Relaxed structures from a DFT study of atomic F adsorbed on AlN(10-10), with one F on each top Al and one H on each top N

They can include metastable forms and reference structures, such as a clean host or a free molecule. Learned potentials proposed many of the starting structures, and made any amorphous part.

A slab (Al48F13H12N48, net moment 1 μB), relaxed in r2SCAN+rVV10 with the first 60 atoms held:
121
Lattice="10.556 0 0 -4.6852 8.7729 0 0 0 29" pbc="T T F"
F 1.662 0.183 5
F 4.399 1.645 5
F 7.137 3.107 5
F -0.681 4.57 5
F 2.057 6.031 5
F 4.794 7.494 5
H 8.136 1.237 5.637
H 0.318 2.699 5.636
H 3.056 4.161 5.636
H 5.794 5.623 5.637
H -2.025 7.085 5.637
H 0.713 8.548 5.637
Al 1.38 0.71 6.552
N 8.307 0.917 6.597
Al 4.118 2.172 6.552
N 0.489 2.379 6.597
Al 6.856 3.635 6.552
N 3.227 3.841 6.597
Al -0.963 5.097 6.552
N 5.964 5.304 6.597
Al 1.775 6.559 6.552
N -1.854 6.766 6.597
Al 4.513 8.021 6.552
N 0.884 8.228 6.597
Al 6.636 0.751 7.45
Al -1.182 2.213 7.45
Al 1.556 3.675 7.45
Al 4.294 5.137 7.45
Al -3.524 6.599 7.45
Al -0.787 8.061 7.45
N 3.015 0.944 7.467
N 5.753 2.406 7.467
N -2.066 3.868 7.467
N 0.672 5.33 7.467
N 3.41 6.792 7.467
N -4.408 8.254 7.467
Al 0 0 9.25
N 6.924 0.213 9.236
Al 2.738 1.462 9.25
N -0.894 1.675 9.236
Al 5.476 2.924 9.25
N 1.843 3.137 9.236
Al -2.342 4.386 9.25
N 4.581 4.599 9.236
Al 0.395 5.848 9.25
N -3.237 6.062 9.236
Al 3.133 7.311 9.25
N -0.499 7.524 9.236
Al 5.278 0.001 10.14
Al 8.015 1.463 10.14
Al 0.197 2.925 10.14
Al 2.935 4.387 10.14
Al 5.673 5.849 10.14
Al -2.146 7.311 10.14
N 1.646 0.213 10.15
N 4.383 1.675 10.15
N 7.121 3.137 10.151
N -0.697 4.6 10.151
N 2.041 6.062 10.15
N 4.779 7.524 10.15
Al 1.359 0.728 11.939
N 8.293 0.943 11.926
Al 4.111 2.204 11.939
N 0.472 2.402 11.922
Al 6.841 3.66 11.944
N 3.218 3.872 11.924
Al -0.971 5.117 11.943
N 5.958 5.337 11.94
Al 1.767 6.573 11.939
N -1.874 6.789 11.942
Al 4.501 8.038 11.941
N 0.878 8.254 11.921
Al 6.649 0.735 12.834
N 3.011 0.947 12.833
Al 9.382 2.197 12.821
N 5.751 2.407 12.849
Al 1.576 3.643 12.819
N -2.066 3.876 12.846
Al 4.309 5.123 12.842
N 0.68 5.316 12.839
N 3.404 6.793 12.838
Al -0.79 8.067 12.771
N 6.15 8.244 12.847
Al 7.045 6.57 12.884
N -0.237 7.584 14.49
Al 10.524 0.009 14.616
N 6.946 0.212 14.607
Al 2.745 1.467 14.623
N -0.886 1.667 14.592
Al 5.47 2.97 14.64
N 1.849 3.117 14.592
Al -2.346 4.405 14.636
N 4.575 4.613 14.612
Al 0.421 5.826 14.635
Al 3.118 7.312 14.627
N 7.314 6.048 14.689
N 1.643 0.22 15.498
Al 8.052 1.438 15.523
N 4.403 1.659 15.502
Al 0.222 2.886 15.507
N 7.16 3.088 15.465
Al 2.954 4.339 15.528
N -0.667 4.554 15.47
N 2.071 6.011 15.495
N 4.765 7.49 15.484
Al 5.353 0.036 15.602
Al 5.658 5.81 15.72
Al -2.599 7.248 15.981
H 1.423 0.667 16.402
H 4.209 2.011 16.448
H 6.948 3.393 16.422
H -0.794 4.869 16.436
H 4.599 7.873 16.423
H 1.9 6.332 16.455
F -1.164 6.999 16.796
F 5.612 4.729 17.023
F 8.376 0.936 17.074
F 0.466 2.345 17.063
F 3.053 3.746 17.079
F 6.733 6.879 17.113
F 1.103 8.349 17.133

A slab (Al48F13H12N48, net moment 1 μB), relaxed in r2SCAN+rVV10 with the first 60 atoms held:
121
Lattice="10.556 0 0 -4.6852 8.7729 0 0 0 29" pbc="T T F"
F 1.662 0.183 5
F 4.399 1.645 5
F 7.137 3.107 5
F -0.681 4.57 5
F 2.057 6.031 5
F 4.794 7.494 5
H 8.136 1.237 5.637
H 0.318 2.699 5.636
H 3.056 4.161 5.636
H 5.794 5.623 5.637
H -2.025 7.085 5.637
H 0.713 8.548 5.637
Al 1.38 0.71 6.552
N 8.307 0.917 6.597
Al 4.118 2.172 6.552
N 0.489 2.379 6.597
Al 6.856 3.635 6.552
N 3.227 3.841 6.597
Al -0.963 5.097 6.552
N 5.964 5.304 6.597
Al 1.775 6.559 6.552
N -1.854 6.766 6.597
Al 4.513 8.021 6.552
N 0.884 8.228 6.597
Al 6.636 0.751 7.45
Al -1.182 2.213 7.45
Al 1.556 3.675 7.45
Al 4.294 5.137 7.45
Al -3.524 6.599 7.45
Al -0.787 8.061 7.45
N 3.015 0.944 7.467
N 5.753 2.406 7.467
N -2.066 3.868 7.467
N 0.672 5.33 7.467
N 3.41 6.792 7.467
N -4.408 8.254 7.467
Al 0 0 9.25
N 6.924 0.213 9.236
Al 2.738 1.462 9.25
N -0.894 1.675 9.236
Al 5.476 2.924 9.25
N 1.843 3.137 9.236
Al -2.342 4.386 9.25
N 4.581 4.599 9.236
Al 0.395 5.848 9.25
N -3.237 6.062 9.236
Al 3.133 7.311 9.25
N -0.499 7.524 9.236
Al 5.278 0.001 10.14
Al 8.015 1.463 10.14
Al 0.197 2.925 10.14
Al 2.935 4.387 10.14
Al 5.673 5.849 10.14
Al -2.146 7.311 10.14
N 1.646 0.213 10.15
N 4.383 1.675 10.15
N 7.121 3.137 10.151
N -0.697 4.6 10.151
N 2.041 6.062 10.15
N 4.779 7.524 10.15
Al 1.374 0.73 11.941
N 8.298 0.944 11.923
Al 4.111 2.188 11.94
N 0.475 2.405 11.927
Al 6.844 3.653 11.943
N 3.209 3.861 11.921
Al -0.975 5.123 11.944
N 5.957 5.333 11.942
Al 1.753 6.582 11.939
N -1.878 6.79 11.94
Al 4.51 8.048 11.939
N 0.864 8.252 11.925
Al 6.653 0.717 12.819
N 3.018 0.949 12.838
Al -1.172 2.198 12.821
N 5.76 2.392 12.839
Al 1.562 3.656 12.834
N 8.485 3.873 12.846
Al 4.292 5.143 12.771
N 0.673 5.332 12.849
N 3.409 6.797 12.833
Al -0.783 8.041 12.843
N -4.401 8.247 12.847
Al -3.507 6.572 12.884
N 4.385 4.415 14.491
Al 0.011 0.032 14.616
N 6.938 0.197 14.593
Al 2.745 1.476 14.628
N 9.664 1.664 14.593
Al 5.48 2.891 14.636
N 1.832 3.119 14.608
Al 8.2 4.4 14.636
Al 0.361 5.879 14.64
Al 3.125 7.308 14.623
N -0.506 7.537 14.613
N -3.223 6.059 14.69
N 1.682 0.206 15.484
Al 8.035 1.42 15.508
N 4.409 1.622 15.496
Al 0.198 2.881 15.523
N 7.143 3.087 15.47
N -0.678 4.54 15.464
N 2.043 6.037 15.502
N 4.775 7.529 15.499
Al 0.622 8.731 15.529
Al 2.863 4.346 15.603
Al -2.103 7.303 15.72
Al 5.979 6.193 15.982
H 1.455 0.556 16.423
H 6.952 3.369 16.436
H -0.813 4.886 16.421
H 1.859 6.395 16.448
H 4.525 7.962 16.402
H 4.238 1.943 16.456
F 5.395 4.859 16.796
F -1.182 6.734 17.023
F 8.349 0.914 17.063
F 0.436 2.333 17.074
F 3.006 3.73 17.135
F -3.592 7.009 17.115
F 1.058 8.318 17.08

A slab (Al48F13H12N48, net moment 1 μB), relaxed in r2SCAN+rVV10 with the first 60 atoms held:
121
Lattice="10.556 0 0 -4.6852 8.7729 0 0 0 29" pbc="T T F"
F 1.662 0.183 5
F 4.399 1.645 5
F 7.137 3.107 5
F -0.681 4.57 5
F 2.057 6.031 5
F 4.794 7.494 5
H 8.136 1.237 5.637
H 0.318 2.699 5.636
H 3.056 4.161 5.636
H 5.794 5.623 5.637
H -2.025 7.085 5.637
H 0.713 8.548 5.637
Al 1.38 0.71 6.552
N 8.307 0.917 6.597
Al 4.118 2.172 6.552
N 0.489 2.379 6.597
Al 6.856 3.635 6.552
N 3.227 3.841 6.597
Al -0.963 5.097 6.552
N 5.964 5.304 6.597
Al 1.775 6.559 6.552
N -1.854 6.766 6.597
Al 4.513 8.021 6.552
N 0.884 8.228 6.597
Al 6.636 0.751 7.45
Al -1.182 2.213 7.45
Al 1.556 3.675 7.45
Al 4.294 5.137 7.45
Al -3.524 6.599 7.45
Al -0.787 8.061 7.45
N 3.015 0.944 7.467
N 5.753 2.406 7.467
N -2.066 3.868 7.467
N 0.672 5.33 7.467
N 3.41 6.792 7.467
N -4.408 8.254 7.467
Al 0 0 9.25
N 6.924 0.213 9.236
Al 2.738 1.462 9.25
N -0.894 1.675 9.236
Al 5.476 2.924 9.25
N 1.843 3.137 9.236
Al -2.342 4.386 9.25
N 4.581 4.599 9.236
Al 0.395 5.848 9.25
N -3.237 6.062 9.236
Al 3.133 7.311 9.25
N -0.499 7.524 9.236
Al 5.278 0.001 10.14
Al 8.015 1.463 10.14
Al 0.197 2.925 10.14
Al 2.935 4.387 10.14
Al 5.673 5.849 10.14
Al -2.146 7.311 10.14
N 1.646 0.213 10.15
N 4.383 1.675 10.15
N 7.121 3.137 10.151
N -0.697 4.6 10.151
N 2.041 6.062 10.15
N 4.779 7.524 10.15
Al 1.373 0.725 11.939
N 8.292 0.943 11.926
Al 4.105 2.191 11.942
N 0.471 2.399 11.921
Al 6.842 3.66 11.944
N 3.219 3.871 11.942
Al -0.986 5.12 11.939
N 5.94 5.328 11.94
Al 1.772 6.586 11.939
N -1.875 6.79 11.925
Al 4.506 8.04 11.941
N 0.875 8.255 11.922
Al 6.645 0.736 12.821
N 3.022 0.929 12.839
Al 9.38 2.194 12.834
N 5.746 2.411 12.846
Al 1.553 3.681 12.771
N -2.066 3.87 12.848
N 0.671 5.335 12.832
Al 7.034 6.579 12.842
N 3.417 6.784 12.846
Al -0.771 8.028 12.819
N -4.406 8.26 12.838
Al 4.31 5.11 12.884
N 1.647 2.953 14.491
Al 0.006 0.013 14.627
N 6.925 0.202 14.592
Al 2.741 1.428 14.635
N 9.649 1.656 14.608
Al 5.461 2.937 14.635
Al 8.178 4.416 14.64
Al 0.386 5.845 14.622
N 7.31 6.074 14.612
Al 3.143 7.343 14.616
N -0.487 7.507 14.593
N 4.594 4.596 14.689
N 1.67 0.16 15.496
Al 8.015 1.419 15.523
N 4.404 1.625 15.47
N 7.139 3.077 15.464
N -0.696 4.574 15.502
N 2.036 6.066 15.498
Al -2.117 7.268 15.528
N 4.813 7.516 15.483
Al 0.61 8.731 15.508
Al 0.125 2.883 15.602
Al 5.713 5.839 15.719
Al 3.24 4.729 15.98
H 4.211 1.907 16.434
H 7.004 3.425 16.42
H -0.88 4.931 16.448
H 1.786 6.498 16.401
H 4.587 7.866 16.422
H 1.499 0.482 16.455
F 2.656 3.397 16.797
F 6.634 5.272 17.021
F 8.252 0.872 17.074
F 0.268 2.268 17.134
F 4.224 5.546 17.113
F -1.681 6.854 17.079
F 0.924 8.225 17.063
